Relaxed point defects in Mg2NaInTe4 (Pmn21)

Each is one defect in a periodic cell, named by the atoms that it adds and removes. Nearby atoms may have rearranged, and its site needn't be the most stable one. Unless it was free, the lattice is the bulk crystal's, which may come from another functional.

One Te vacancy (In6Mg12Na6Te23, charge +2), relaxed in r2SCAN+rVV10:
47
Lattice="0 7.9387 -7.5586 9.4753 0 -7.5586 -9.4753 -7.9387 -7.5586" pbc="T T T"
Te -0.16 -1.309 -19.765
In -0.635 1.026 -18.427
Te -4.405 1.173 -16.332
Te 2.423 -2.676 -16.167
Te 0.168 -6.387 -16.137
Te -2.405 -2.769 -16.099
Te 6.936 5.212 -16.088
Te 4.727 1.272 -15.993
Te 0.007 1.456 -15.815
Mg -2.233 -5.365 -15.177
In -4.689 -1.43 -15.244
Mg 2.484 2.602 -15.037
Mg -2.419 2.655 -15.025
Na 0.004 -1.459 -14.906
Te -1.694 -4.958 -12.425
Te -4.791 -1.492 -12.418
Te 7.121 2.573 -12.354
Te 4.656 -1.65 -12.342
Te 2.345 2.644 -12.261
Te -2.318 2.719 -12.256
Te 4.725 6.405 -12.167
Na -4.419 -6.456 -12.071
Te -0.102 -1.167 -11.931
Na -4.863 1.37 -11.47
Mg -7.206 -2.478 -11.39
In -0.004 1.553 -11.25
Mg 7.055 5.137 -11.322
Mg 2.33 5.262 -11.294
Mg -2.47 -2.519 -11.222
Na 4.762 1.19 -11.117
Mg 2.315 -2.004 -11.022
Mg -6.773 -5.371 -9.177
Te -2.517 -2.703 -8.478
Te 0.064 1.671 -8.457
Te 2.479 5.225 -8.5
Te 2.421 -2.704 -8.401
Te 4.813 1.251 -8.056
Na -0.043 6.643 -7.737
In -4.805 -1.4 -7.598
Na -0.076 -1.198 -7.602
Mg -2.411 2.603 -7.584
In 4.736 -1.503 -7.384
Mg 2.472 2.669 -7.444
Te -0.019 -1.369 -4.569
Te 2.22 2.726 -4.587
Mg -2.393 -2.612 -3.751
In -0.116 1.296 -3.786

One Te vacancy (In6Mg12Na6Te23, charge -2), relaxed in r2SCAN+rVV10:
47
Lattice="0 7.9387 -7.5586 9.4753 0 -7.5586 -9.4753 -7.9387 -7.5586" pbc="T T T"
Te -0.045 -1.443 -19.57
In 0.769 1.472 -18.936
Te -2.583 -2.689 -16.145
Te 7.074 5.301 -16.1
Te 0.083 -6.163 -15.986
Te 4.686 1.392 -15.988
Te -0.113 1.619 -16.01
Te -4.934 1.403 -15.706
Na -0.005 -1.279 -15.294
In -4.769 -1.33 -15.051
Mg 2.271 2.662 -15.122
Mg -2.398 -5.253 -15.006
Mg -2.47 2.655 -15.024
Te 4.769 -1.481 -12.39
Te 4.703 6.329 -12.373
Te -1.937 -5.313 -12.292
Te -4.743 -1.524 -12.252
Te 7.205 2.549 -12.346
Te 2.155 2.748 -12.324
Te 0.061 -1.367 -12.194
Te -2.49 2.638 -12.21
Mg 2.419 -3.091 -11.979
Na -5.345 1.487 -11.572
Mg -7.162 -2.737 -11.425
Mg -2.294 -2.72 -11.414
In -0.109 1.332 -11.394
Mg 7.104 5.179 -11.408
Na 4.622 1.322 -11.333
Mg 2.323 5.317 -11.275
Na -4.463 -6.654 -11.241
Te 2.564 -2.82 -8.918
Te -2.446 -2.687 -8.586
Te -6.911 -2.628 -8.638
Te -0.012 1.514 -8.543
Te 2.424 5.276 -8.482
Te 4.742 1.28 -8.293
In 4.678 -1.489 -7.651
Na 0.153 -1.414 -7.663
In -4.678 -1.309 -7.638
Mg -2.398 2.65 -7.605
Mg 2.367 2.628 -7.552
Na 0.002 6.826 -7.436
Mg -7.13 -4.894 -6.946
Te 2.393 2.547 -4.753
Te 0.005 -1.279 -4.535
Mg -2.371 -2.642 -3.805
In 0.061 1.433 -3.67

One Te vacancy (In6Mg12Na6Te23, charge +1, atomic moments summing to 0.5 μB), relaxed in r2SCAN+rVV10:
47
Lattice="0 7.9387 -7.5586 9.4753 0 -7.5586 -9.4753 -7.9387 -7.5586" pbc="T T T"
Te -0.067 -1.347 -19.834
In -1.348 0.652 -18.189
Te 0.132 -6.355 -16.162
Te -2.361 -2.711 -16.198
Te 2.419 -2.645 -16.217
Te -4.414 1.249 -16.245
Te 6.943 5.252 -16.072
Te 4.719 1.288 -15.952
Te 0.028 1.497 -15.833
In -4.632 -1.403 -15.268
Mg -2.21 -5.238 -15.073
Mg 2.431 2.601 -15.021
Mg -2.315 2.668 -14.961
Na 0.02 -1.384 -14.908
Te -1.519 -4.996 -12.405
Te 4.636 -1.699 -12.355
Te -4.758 -1.502 -12.445
Te 7.1 2.521 -12.375
Te -2.366 2.707 -12.185
Te 2.348 2.666 -12.234
Te 4.774 6.422 -12.175
Na -4.305 -6.408 -12.092
Te -0.117 -1.171 -11.915
Mg -7.197 -2.521 -11.461
Mg 7.181 5.14 -11.458
Na -4.965 1.347 -11.432
Mg -2.47 -2.651 -11.299
In -0.009 1.552 -11.254
Mg 2.368 5.289 -11.297
Na 4.742 1.145 -11.136
Mg 2.285 -2.045 -11.025
Mg -6.802 -5.353 -9.151
Te -2.528 -2.716 -8.515
Te 2.513 5.264 -8.51
Te 2.444 -2.677 -8.384
Te 0.077 1.681 -8.446
Te 4.854 1.318 -8.079
Na -0.018 6.678 -7.721
In -4.8 -1.408 -7.622
Na -0.098 -1.206 -7.608
Mg -2.404 2.624 -7.599
Mg 2.489 2.698 -7.455
In 4.744 -1.43 -7.388
Te -0.014 -1.381 -4.563
Te 2.279 2.651 -4.589
In -0.11 1.3 -3.799
Mg -2.399 -2.61 -3.73

One Te vacancy (In6Mg12Na6Te23, charge -1, atomic moments summing to 0.4 μB), relaxed in r2SCAN+rVV10:
47
Lattice="0 7.9387 -7.5586 9.4753 0 -7.5586 -9.4753 -7.9387 -7.5586" pbc="T T T"
Te 0.018 -1.276 -19.508
In 0.686 1.689 -19.108
Te -0.041 1.671 -16.172
Te -2.595 -2.661 -16.146
Te 2.515 -2.669 -16.111
Te 7.069 5.268 -16.094
Te 0.026 -6.233 -16.002
Te 4.706 1.334 -15.95
Te -4.904 1.389 -15.65
Na -0.034 -1.21 -15.362
Mg -2.44 -5.242 -15.055
Mg -2.394 2.645 -15.07
Mg 2.307 2.626 -15.111
In -4.802 -1.367 -15.031
Te 4.742 -1.629 -12.375
Te 4.699 6.343 -12.387
Te -2.042 -5.286 -12.324
Te -2.379 2.607 -12.252
Te 7.24 2.642 -12.328
Te 2.205 2.721 -12.316
Te -4.772 -1.532 -12.232
Te -0.002 -1.352 -12.247
Mg 2.31 -2.947 -11.772
Na -5.201 1.445 -11.523
Mg -7.18 -2.724 -11.364
Mg -2.34 -2.702 -11.397
In -0.038 1.331 -11.359
Na 4.69 1.25 -11.394
Mg 7.14 5.295 -11.407
Mg 2.328 5.311 -11.283
Na -4.518 -6.671 -11.209
Te 2.549 -2.826 -8.858
Te -2.437 -2.692 -8.578
Te -0.001 1.49 -8.538
Te 2.404 5.268 -8.489
Te 4.727 1.278 -8.346
In 4.699 -1.466 -7.658
In -4.686 -1.37 -7.617
Na 0.147 -1.415 -7.613
Mg -2.388 2.628 -7.588
Mg 2.375 2.626 -7.548
Na -0.011 6.777 -7.399
Mg -7.177 -5.056 -7.122
Te 2.383 2.581 -4.738
Te -0.005 -1.28 -4.524
Mg -2.338 -2.689 -3.785
In 0.058 1.43 -3.698

One Mg vacancy (In6Mg11Na6Te24, charge -2), relaxed in r2SCAN+rVV10:
47
Lattice="0 7.9387 -7.5586 9.4753 0 -7.5586 -9.4753 -7.9387 -7.5586" pbc="T T T"
Te 0.024 -1.305 -19.604
In 0.029 1.443 -18.837
Te 0.101 -6.095 -16.097
Te -2.492 -2.749 -16.108
Te 7.085 5.336 -16.088
Te 4.738 1.286 -16.032
Te 0.008 1.453 -16.019
Te -4.841 1.36 -15.618
Na 0.185 -1.534 -15.289
Mg 2.404 2.606 -15.158
Mg -2.349 -5.352 -15.084
In -4.649 -1.314 -15.091
Mg -2.42 2.575 -15.143
Te 2.032 -5.216 -12.605
Te 4.747 -1.583 -12.391
Te 2.249 2.719 -12.354
Te 7.146 2.703 -12.415
Te -2.361 -5.353 -12.259
Te -4.715 -1.633 -12.279
Te -2.28 2.688 -12.306
Te 4.732 6.425 -12.297
Te 0.015 -1.32 -12.169
Na -4.961 1.34 -11.634
Mg 2.362 -2.765 -11.441
Na 4.709 1.253 -11.378
In -0.018 1.371 -11.377
Mg -2.322 -2.712 -11.341
Mg 2.337 5.321 -11.306
Mg 7.136 5.29 -11.34
Mg -7.107 -2.699 -11.245
Na -4.87 -6.602 -11.06
Te 2.524 -2.72 -8.612
Te 0.006 1.584 -8.572
Te -6.819 -3.019 -8.53
Te -2.368 -2.71 -8.543
Te 2.51 5.306 -8.526
Te 4.728 1.301 -8.335
In -4.756 -1.46 -7.696
Mg -2.421 2.669 -7.653
Na 0.073 -1.272 -7.566
Mg 2.391 2.698 -7.57
Na 0.114 6.937 -7.561
In 4.755 -1.399 -7.549
Te 2.196 2.662 -4.808
Te -0.006 -1.259 -4.518
Mg -2.351 -2.63 -3.791
In -0.095 1.464 -3.679

One Mg vacancy (In6Mg11Na6Te24, charge -1, atomic moments summing to 0.6 μB), relaxed in r2SCAN+rVV10:
47
Lattice="0 7.9387 -7.5586 9.4753 0 -7.5586 -9.4753 -7.9387 -7.5586" pbc="T T T"
Te 0.045 -1.313 -19.582
In 0.047 1.444 -18.853
Te 0.078 -6.004 -16.127
Te -2.517 -2.698 -16.1
Te 7.081 5.326 -16.065
Te 4.717 1.228 -16.029
Te 0.015 1.458 -16.04
Te -4.805 1.395 -15.689
Na 0.148 -1.503 -15.25
Mg -2.407 -5.338 -15.088
In -4.73 -1.323 -15.061
Mg -2.372 2.622 -15.102
Mg 2.411 2.595 -15.143
Te 2.062 -5.234 -12.662
Te 4.752 -1.601 -12.364
Te 7.135 2.701 -12.419
Te -2.337 -5.336 -12.269
Te -4.722 -1.622 -12.263
Te -2.267 2.683 -12.291
Te 2.257 2.725 -12.346
Te 4.735 6.418 -12.302
Te 0.033 -1.324 -12.166
Na -4.926 1.337 -11.613
Mg 2.369 -2.779 -11.428
Mg -2.302 -2.697 -11.35
Na 4.708 1.249 -11.38
In 0.006 1.372 -11.366
Mg 7.131 5.286 -11.35
Mg -7.103 -2.753 -11.292
Mg 2.343 5.327 -11.311
Na -4.855 -6.618 -11.144
Te 2.526 -2.744 -8.612
Te -0.001 1.575 -8.568
Te -6.838 -3.01 -8.518
Te -2.348 -2.704 -8.549
Te 2.46 5.329 -8.519
Te 4.71 1.294 -8.342
Mg -2.434 2.646 -7.658
In -4.701 -1.493 -7.633
In 4.744 -1.409 -7.552
Mg 2.376 2.696 -7.585
Na 0.102 -1.271 -7.542
Na 0.077 6.973 -7.549
Te 2.195 2.632 -4.822
Te -0.012 -1.262 -4.5
Mg -2.342 -2.638 -3.761
In -0.112 1.453 -3.713

One In vacancy (In5Mg12Na6Te24, charge -3), relaxed in r2SCAN+rVV10:
47
Lattice="0 7.9387 -7.5586 9.4753 0 -7.5586 -9.4753 -7.9387 -7.5586" pbc="T T T"
Te 0 -1.289 -19.279
Te -0.014 1.776 -16.252
Te 0.02 -6.221 -16.136
Te -2.605 -2.725 -16.138
Te 2.526 -2.66 -16.106
Te 7.145 5.374 -16.032
Te -4.686 1.315 -15.876
Te 4.713 1.36 -15.877
Na -0.052 -1.093 -15.503
In -4.782 -1.372 -15.074
Mg -2.261 2.622 -15.062
Mg 2.244 2.614 -15.095
Mg -2.429 -5.238 -14.957
Te 2.012 -5.347 -12.362
Te 7.212 2.577 -12.397
Te -2.041 -5.378 -12.329
Te -4.782 -1.574 -12.285
Te 4.775 -1.559 -12.336
Te 2.231 2.717 -12.278
Te 4.755 6.288 -12.307
Te -0.017 -1.322 -12.25
Te -2.334 2.693 -12.233
Mg -2.379 -2.846 -11.505
Mg 2.352 -2.824 -11.546
Na -4.487 -6.66 -11.391
Mg -7.224 -2.733 -11.374
In -0.043 1.333 -11.39
Na 4.703 1.277 -11.364
Na -4.984 1.355 -11.429
Mg 7.245 5.196 -11.392
Mg 2.331 5.316 -11.275
Te 2.585 -2.744 -8.671
Te -2.486 -2.718 -8.637
Te -0.002 1.523 -8.556
Te 2.33 5.346 -8.474
Te 4.733 1.306 -8.334
Na 0.052 -1.405 -7.706
In -4.677 -1.374 -7.605
In 4.738 -1.411 -7.553
Mg -2.387 2.686 -7.632
Mg 2.378 2.678 -7.578
Mg -6.978 -5.213 -7.424
Na 0.021 6.971 -7.1
Te 2.368 2.56 -4.785
Te 0.013 -1.311 -4.612
In 0.039 1.396 -3.766
Mg -2.323 -2.621 -3.732

One In vacancy (In5Mg12Na6Te24, charge -2, atomic moments summing to 0.5 μB), relaxed in r2SCAN+rVV10:
47
Lattice="0 7.9387 -7.5586 9.4753 0 -7.5586 -9.4753 -7.9387 -7.5586" pbc="T T T"
Te 0.013 -1.291 -19.309
Te 0.015 -6.354 -16.206
Te -2.58 -2.686 -16.171
Te -0.045 1.865 -16.224
Te 2.496 -2.67 -16.115
Te 7.122 5.342 -16.04
Te 4.677 1.35 -15.898
Te -4.741 1.334 -15.751
Na -0.047 -1.038 -15.68
Mg -2.296 -5.203 -15.059
In -4.778 -1.398 -15.067
Mg 2.242 2.629 -15.055
Mg -2.291 2.631 -14.967
Te -1.693 -5.26 -12.381
Te 1.683 -5.282 -12.382
Te 4.714 -1.644 -12.354
Te 7.205 2.553 -12.402
Te -4.752 -1.683 -12.28
Te -0.01 -1.207 -12.325
Te 4.781 6.358 -12.295
Te -2.412 2.651 -12.153
Te 2.267 2.723 -12.249
Mg 2.239 -2.723 -11.494
Mg -7.238 -2.781 -11.376
Mg -2.249 -2.711 -11.445
Na -5.171 1.257 -11.437
Mg 7.244 5.186 -11.432
Na -4.284 -6.613 -11.288
Na 4.711 1.199 -11.316
In -0.036 1.411 -11.347
Mg 2.361 5.336 -11.284
Te 2.596 -2.73 -8.655
Te -2.507 -2.733 -8.61
Te 0.021 1.521 -8.526
Te 2.357 5.325 -8.48
Te 4.809 1.347 -8.266
Na 0.048 -1.419 -7.702
In -4.709 -1.373 -7.617
Mg -2.398 2.658 -7.642
Mg 2.411 2.674 -7.555
Mg -7.126 -5.225 -7.499
In 4.761 -1.388 -7.545
Na 0.009 6.844 -7.146
Te 2.43 2.513 -4.756
Te 0 -1.364 -4.626
In 0.053 1.35 -3.856
Mg -2.356 -2.639 -3.73

One interstitial Mg atom (In6Mg13Na6Te24, charge +2), relaxed in r2SCAN+rVV10:
49
Lattice="0 7.9387 -7.5586 9.4753 0 -7.5586 -9.4753 -7.9387 -7.5586" pbc="T T T"
Te -0.007 -1.297 -19.725
In 0.002 1.348 -18.932
Te 0.002 2.018 -16.242
Te 0.021 -6.307 -15.997
Te 2.246 -2.689 -15.961
Te -4.586 1.127 -16.05
Te 7.059 5.163 -16.041
Te -2.245 -2.699 -15.928
Te 4.709 1.257 -15.835
Mg -2.567 -5.429 -15.287
Na -0.008 -0.668 -15.124
Mg -2.468 2.651 -15.073
In -4.662 -1.49 -14.985
Mg 2.464 2.675 -15.035
Mg 0.014 -3.736 -14.057
Te -2.122 -5.095 -12.501
Te 2.132 -5.126 -12.533
Te -2.272 2.642 -12.303
Te 2.266 2.635 -12.265
Te 4.733 -1.647 -12.208
Te -4.789 -1.46 -12.195
Te 7.221 2.664 -12.234
Te 4.812 6.31 -12.209
Te -0.013 -1.393 -12.08
Na -4.622 -6.638 -11.592
Mg -7.187 -2.618 -11.271
Na 4.747 1.222 -11.316
Na -4.847 1.445 -11.309
In -0.01 1.416 -11.268
Mg 2.405 5.252 -11.278
Mg -2.444 -2.58 -11.218
Mg 2.372 -2.639 -11.159
Mg 7.205 5.26 -11.244
Te -2.677 -2.704 -8.474
Te -0.029 1.402 -8.477
Te 2.625 5.133 -8.494
Te 2.486 -2.666 -8.405
Te 4.625 1.166 -8.283
Mg -6.85 -5.43 -7.771
Na 0.112 6.612 -7.702
Mg -2.384 2.564 -7.486
Mg 2.322 2.562 -7.469
Na -0.112 -1.451 -7.411
In 4.822 -1.514 -7.446
In -4.882 -1.4 -7.415
Te 2.283 2.717 -4.67
Te 0.043 -1.308 -4.365
Mg -2.315 -2.693 -3.707
In 0.021 1.412 -3.72

One interstitial Mg atom (In6Mg13Na6Te24, charge +1, atomic moments summing to 0.5 μB), relaxed in r2SCAN+rVV10:
49
Lattice="0 7.9387 -7.5586 9.4753 0 -7.5586 -9.4753 -7.9387 -7.5586" pbc="T T T"
Te 0.011 -1.31 -19.675
In 0.022 1.36 -18.919
Te 0.01 1.992 -16.223
Te 0.034 -6.303 -15.976
Te 2.308 -2.689 -15.957
Te -4.57 1.138 -16.031
Te 7.03 5.187 -16.041
Te -2.295 -2.71 -15.944
Te 4.733 1.301 -15.813
Mg -2.574 -5.432 -15.304
Na -0.004 -0.748 -15.235
Mg -2.454 2.694 -15.057
In -4.683 -1.487 -14.997
Mg 2.468 2.723 -15.038
Mg 0.024 -3.833 -14.01
Te -2.179 -5.217 -12.499
Te 2.224 -5.214 -12.507
Te -0.011 -1.507 -12.282
Te -2.298 2.695 -12.321
Te 2.248 2.723 -12.306
Te 4.733 -1.59 -12.237
Te -4.762 -1.508 -12.207
Te 4.805 6.316 -12.243
Te 7.187 2.68 -12.15
Na -4.657 -6.682 -11.532
Mg -2.386 -2.645 -11.311
Mg 2.355 -2.649 -11.275
Na 4.654 1.265 -11.337
Na -4.761 1.382 -11.283
Mg 2.405 5.267 -11.283
Mg -7.154 -2.618 -11.237
In -0.013 1.351 -11.204
Mg 7.185 5.29 -11.226
Te -2.62 -2.683 -8.548
Te 2.463 -2.644 -8.501
Te 2.587 5.152 -8.491
Te 4.593 1.197 -8.298
Te -0.044 1.466 -8.304
Mg -6.827 -5.418 -7.752
Na 0.08 6.611 -7.647
In 4.777 -1.492 -7.486
In -4.819 -1.378 -7.454
Na -0.092 -1.413 -7.397
Mg -2.382 2.611 -7.399
Mg 2.306 2.589 -7.413
Te 2.297 2.718 -4.62
Te 0.03 -1.296 -4.345
Mg -2.347 -2.689 -3.719
In 0.013 1.421 -3.716

One interstitial In atom (In7Mg12Na6Te24, charge +3), relaxed in r2SCAN+rVV10:
49
Lattice="0 7.9387 -7.5586 9.4753 0 -7.5586 -9.4753 -7.9387 -7.5586" pbc="T T T"
Te 0.002 -1.309 -19.714
In -0.01 1.324 -18.911
Te 0.003 1.993 -16.235
Te -4.532 1.054 -16.114
Te 0.041 -6.292 -16.04
Te -2.313 -2.82 -16
Te 2.353 -2.786 -16.008
Te 7.074 5.151 -16.041
Te 4.709 1.242 -15.869
Na -0.002 -0.777 -15.388
Mg -2.471 2.621 -15.093
Mg 2.474 2.655 -15.058
In -4.69 -1.534 -15
In 0.015 -3.736 -14.163
Te 2.106 -5.133 -12.564
Te -2.115 -5.105 -12.534
Te 2.288 2.638 -12.297
Te 7.205 2.617 -12.299
Te -2.283 2.676 -12.334
Te 4.735 -1.68 -12.225
Te -4.791 -1.452 -12.224
Te -0.021 -1.406 -12.177
Te 4.815 6.292 -12.239
Na -4.681 -6.678 -11.643
Na 4.74 1.186 -11.358
Mg -7.171 -2.65 -11.337
Na -4.805 1.436 -11.318
In -0.01 1.47 -11.342
Mg 2.422 5.246 -11.29
Mg 7.201 5.212 -11.349
Mg -2.452 -2.56 -11.245
Mg 2.367 -2.612 -11.169
Te -0.04 1.315 -8.562
Te -2.669 -2.743 -8.518
Te 2.605 5.098 -8.512
Te 2.454 -2.695 -8.43
Te 4.59 1.094 -8.337
Mg -6.776 -5.533 -7.793
Mg 6.87 2.386 -7.761
Na 0.117 6.607 -7.686
Mg -2.362 2.531 -7.555
In 4.801 -1.573 -7.475
Mg 2.296 2.504 -7.55
Na -0.125 -1.497 -7.376
In -4.824 -1.391 -7.42
Te 2.275 2.708 -4.754
Te 0.058 -1.31 -4.336
In 0.024 1.422 -3.794
Mg -2.305 -2.675 -3.695

One interstitial In atom (In7Mg12Na6Te24, charge +1), relaxed in r2SCAN+rVV10:
49
Lattice="0 7.9387 -7.5586 9.4753 0 -7.5586 -9.4753 -7.9387 -7.5586" pbc="T T T"
Te 0.019 -1.306 -19.662
In 0.004 1.383 -18.883
In 4.702 3.789 -17.826
Te -2.465 -2.714 -16.192
Te -0.005 -6.348 -16.128
Te 2.441 -2.715 -16.103
Te 0.002 1.61 -16.098
Te 7.031 5.331 -16.123
Te 4.733 1.274 -15.984
Te -4.732 1.25 -15.834
In -4.738 -1.483 -15.197
Na -0.033 -1.253 -15.241
Mg -2.374 -5.276 -15.127
Mg -2.407 2.637 -15.139
Mg 2.374 2.666 -15.144
Te -4.761 -1.859 -12.424
Te 2.278 2.677 -12.379
Te 7.2 2.659 -12.381
Te -2.229 -5.283 -12.343
Te 2.261 -5.232 -12.326
Te 4.711 -1.587 -12.32
Te -2.284 2.736 -12.332
Te 4.752 6.373 -12.341
Te -0.138 -1.214 -12.199
Na -4.721 0.942 -11.625
Mg 2.151 -2.535 -11.454
Na 4.739 1.288 -11.35
In -0.002 1.464 -11.355
Mg 2.367 5.279 -11.4
Mg 7.14 5.269 -11.411
Na -4.717 -6.656 -11.324
Mg -7.177 -2.705 -11.329
Mg -2.351 -2.702 -11.336
Te -2.481 -2.702 -8.557
Te 2.426 -2.612 -8.584
Te 0.011 1.638 -8.577
Te 2.444 5.253 -8.627
Te 4.742 1.351 -8.342
Mg -7.078 -5.323 -7.587
In -4.763 -1.451 -7.573
Na -0.075 -1.192 -7.63
Mg -2.377 2.664 -7.594
Mg 2.402 2.688 -7.565
Na 0.067 6.715 -7.555
In 4.728 -1.313 -7.547
Te 2.276 2.657 -4.786
Te 0.073 -1.253 -4.627
Mg -2.22 -2.534 -3.857
In 0.005 1.429 -3.801

One interstitial In atom (In7Mg12Na6Te24, charge +2, atomic moments summing to 0.6 μB), relaxed in r2SCAN+rVV10:
49
Lattice="0 7.9387 -7.5586 9.4753 0 -7.5586 -9.4753 -7.9387 -7.5586" pbc="T T T"
Te 0.005 -1.309 -19.694
In 0 1.352 -18.929
Te 0.005 1.916 -16.217
Te -2.389 -2.78 -16.056
Te 2.408 -2.739 -16.053
Te -4.58 1.111 -16.078
Te 7.054 5.159 -16.06
Te 0.035 -6.36 -16.05
Te 4.728 1.256 -15.841
Na -0.018 -0.863 -15.358
Mg -2.566 -5.49 -15.293
Mg -2.455 2.628 -15.104
Mg 2.456 2.648 -15.063
In -4.711 -1.511 -15.05
In 0.022 -3.76 -14.112
Te -2.201 -5.183 -12.469
Te 2.213 -5.203 -12.484
Te 4.737 -1.66 -12.252
Te -4.761 -1.498 -12.264
Te 2.279 2.639 -12.295
Te 7.212 2.624 -12.28
Te -2.277 2.671 -12.335
Te 4.788 6.284 -12.272
Te -0.013 -1.325 -12.154
Na -4.719 -6.699 -11.593
Na 4.738 1.199 -11.358
Mg -7.146 -2.642 -11.34
Mg -2.407 -2.591 -11.284
Na -4.76 1.368 -11.293
In -0.013 1.454 -11.302
Mg 2.401 5.239 -11.299
Mg 7.181 5.23 -11.346
Mg 2.35 -2.626 -11.232
Te -2.604 -2.73 -8.538
Te 2.459 -2.707 -8.478
Te -0.034 1.372 -8.514
Te 2.557 5.12 -8.521
Te 4.619 1.13 -8.334
Mg -6.833 -5.467 -7.757
Na 0.089 6.589 -7.652
In 4.78 -1.548 -7.506
In -4.786 -1.407 -7.461
Mg 2.319 2.527 -7.538
Mg -2.365 2.556 -7.524
Na -0.091 -1.472 -7.42
Te 2.263 2.704 -4.749
Te 0.042 -1.328 -4.394
In 0.023 1.394 -3.777
Mg -2.322 -2.681 -3.72

Te in place of one Na atom (In6Mg12Na5Te25, charge +1), loosely relaxed in r2SCAN+rVV10:
48
Lattice="0 7.9387 -7.5586 9.4753 0 -7.5586 -9.4753 -7.9387 -7.5586" pbc="T T T"
Te 0.013 -1.282 -19.639
In 0.006 1.417 -18.878
Te 0.024 -6.393 -16.088
Te -2.469 -2.691 -16.106
Te 2.412 -2.718 -16.132
Te 0.048 1.615 -16.089
Te 7.074 5.198 -16.117
Te 4.712 1.297 -15.955
Te -4.723 1.297 -15.882
In -4.765 -1.429 -15.177
Na -0.012 -1.243 -15.157
Mg 2.428 2.769 -15.198
Mg -2.35 -5.281 -15.085
Mg -2.345 2.542 -15.079
Te -4.74 -1.608 -12.371
Te 2.321 2.63 -12.399
Te 4.805 6.365 -12.359
Te -2.273 -5.256 -12.29
Te 2.254 -5.234 -12.325
Te 4.735 -1.588 -12.293
Te -2.245 2.655 -12.312
Te 7.179 2.695 -12.337
Te 0.056 -1.339 -12.104
In 0.054 1.356 -11.452
Mg 2.477 5.21 -11.452
Na -4.745 -6.691 -11.353
Mg -7.124 -2.637 -11.361
Mg -2.314 -2.621 -11.447
Na -4.765 1.242 -11.437
Na 4.751 1.248 -11.311
Mg 7.156 5.301 -11.329
Mg 2.385 -2.682 -11.22
Te 2.444 5.223 -8.65
Te -2.673 -2.736 -8.567
Te 0.054 1.752 -8.613
Te 2.416 -2.532 -8.461
Te 4.84 1.268 -8.31
In 4.795 -1.457 -7.604
Mg -2.44 2.589 -7.551
Mg 2.558 2.641 -7.554
Mg -7.064 -5.299 -7.546
In -4.916 -1.344 -7.505
Na 0.033 6.645 -7.522
Te -0.883 -0.783 -7.26
Te 2.279 2.686 -4.786
Te 0.009 -1.281 -4.487
Mg -2.392 -2.698 -3.764
In -0.02 1.532 -3.75

Te in place of one Na atom (In6Mg12Na5Te25, charge +3), relaxed in r2SCAN+rVV10:
48
Lattice="0 7.9387 -7.5586 9.4753 0 -7.5586 -9.4753 -7.9387 -7.5586" pbc="T T T"
Te 0.024 -1.292 -19.617
In -0.006 1.406 -18.873
Te 0.009 -6.454 -16.165
Te 6.957 5.196 -16.22
Te -2.47 -2.681 -16.091
Te -0.019 1.581 -16.076
Te 4.672 1.342 -15.972
Te -4.751 1.275 -15.859
In -4.769 -1.436 -15.165
Na 0.077 -1.322 -15.221
Mg -2.313 -5.262 -15.102
Mg -2.398 2.514 -15.059
Mg 2.325 2.582 -15.074
Te -4.746 -1.654 -12.374
Te -2.268 -5.288 -12.308
Te 2.251 -5.264 -12.316
Te 4.706 -1.522 -12.251
Te -2.31 2.63 -12.285
Te 2.273 2.632 -12.309
Te 7.156 2.721 -12.333
Te 4.779 6.351 -12.297
Te -0.023 -1.317 -12.099
Na -4.805 1.168 -11.457
Mg -2.358 -2.677 -11.44
Mg 2.294 -2.669 -11.434
In -0.017 1.369 -11.419
Mg 2.434 5.218 -11.404
Na -4.714 -6.69 -11.294
Mg -7.117 -2.62 -11.349
Na 4.751 1.298 -11.29
Mg 7.18 5.32 -11.291
Te -6.876 -2.774 -8.572
Te 2.371 5.284 -8.637
Te -2.554 -2.667 -8.489
Te 2.558 -2.643 -8.529
Te -0.024 1.636 -8.511
Te 4.799 1.36 -8.315
Te -0.003 -1.303 -7.668
Mg -7.094 -5.363 -7.54
In 4.894 -1.264 -7.474
Mg -2.538 2.665 -7.515
Mg 2.505 2.728 -7.539
Na -0.082 6.616 -7.492
In -4.882 -1.252 -7.442
Te 2.348 2.702 -4.783
Te 0.013 -1.245 -4.742
Mg -2.416 -2.703 -3.894
In 0.018 1.661 -3.814

Te in place of one Na atom (In6Mg12Na5Te25, charge -1), loosely relaxed in r2SCAN+rVV10:
48
Lattice="0 7.9387 -7.5586 9.4753 0 -7.5586 -9.4753 -7.9387 -7.5586" pbc="T T T"
Te -0.027 -1.308 -19.719
In 0.015 1.395 -18.945
Te 0.033 1.564 -16.161
Te 6.848 5.028 -16.056
Te -2.434 -2.691 -16.045
Te -4.786 1.236 -15.989
Te -0.047 -6.496 -15.937
Te 4.835 1.228 -15.884
Mg -2.436 2.684 -15.385
Mg 2.485 2.713 -15.344
Na 0.057 -1.274 -15.18
Mg -2.447 -5.312 -15.079
In -4.758 -1.439 -15.115
Te -2.308 2.683 -12.612
Te 2.342 2.658 -12.572
Te 2.306 -5.259 -12.328
Te -2.266 -5.217 -12.283
Te -4.743 -1.556 -12.298
Te 4.773 -1.597 -12.275
Te 4.692 6.271 -12.285
Te 0.005 -1.392 -12.164
Te 7.126 2.674 -12.116
In 0.006 1.352 -11.833
Na -4.759 -6.721 -11.492
Mg 2.382 -2.657 -11.273
Mg -7.143 -2.57 -11.288
Na -4.654 1.299 -11.346
Mg 2.328 5.154 -11.294
Mg 7.108 5.315 -11.272
Mg -2.376 -2.614 -11.248
Na 4.618 1.231 -11.185
Te -0.022 2.443 -9.271
Te -6.951 -2.717 -8.512
Te -2.297 -2.588 -8.487
Te 2.264 -2.576 -8.512
Te 2.575 5.016 -8.485
Te 4.659 1.23 -8.14
Na -0.024 6.406 -7.699
Mg -7.095 -5.341 -7.572
In 4.649 -1.532 -7.554
In -4.647 -1.47 -7.534
Mg -2.239 2.333 -7.347
Mg 2.174 2.31 -7.337
Te -0.033 0.415 -7.204
Te 2.205 2.74 -4.578
Te -0.009 -1.321 -4.498
Mg -2.348 -2.772 -3.745
In -0.052 1.394 -3.629
